Relaxed surfaces of SrMg2N2 (P-3m1)

Miller indices refer to the conventional cell with roughly a = 3.6 Å, c = 6.3 Å. A slab's termination, or an adsorbate's site, needn't be the most stable one. Unless it was free, the lattice is the bulk crystal's, which may come from another functional.

A (0001) slab (4 Mg, 4 N and 2 Sr atoms), relaxed in RPBE:
10
Lattice="3.6749 0 0 -1.8375 3.1826 0 0 0 26.631" pbc="T T F"
Mg 0 2.122 7.7
N 1.837 1.061 8.29
Sr 0 0 10.083
N 0 2.122 11.893
Mg 1.837 1.061 12.466
Mg 0 2.122 14.165
N 1.837 1.061 14.738
Sr 0 0 16.548
N 0 2.122 18.341
Mg 1.837 1.061 18.931

A (0001) slab with H added as an adsorbate (1 H, 12 Mg, 12 N and 6 Sr atoms, net moment 0.7 μB), relaxed in RPBE with the first 21 atoms held:
31
Lattice="0 6.3652 0 -5.5124 3.1826 0 0 0 26.631" pbc="T T F"
Mg -3.675 2.122 6.45
Mg 0 2.122 6.45
Mg -1.837 5.304 6.45
N -1.837 1.061 7.04
N -3.675 4.243 7.04
N 0 4.243 7.04
Sr 0 0 8.833
Sr -1.837 3.183 8.833
Sr -3.675 6.365 8.833
N -3.675 2.122 10.643
N 0 2.122 10.643
N -1.837 5.304 10.643
Mg -1.837 1.061 11.216
Mg -3.675 4.243 11.216
Mg 0 4.243 11.216
Mg -3.675 2.122 12.915
Mg 0 2.122 12.915
Mg -1.837 5.304 12.915
N -1.837 1.061 13.488
N -3.675 4.243 13.488
N 0 4.243 13.488
Sr -0.007 0.004 15.278
Sr -1.831 3.187 15.278
Sr -3.675 6.357 15.278
N -0.001 2.122 17.003
N -1.837 5.303 17.003
N -3.675 2.121 17.237
Mg -0.177 4.141 17.761
Mg -3.676 4.451 17.762
Mg -1.658 7.321 17.762
H -3.674 2.122 18.283
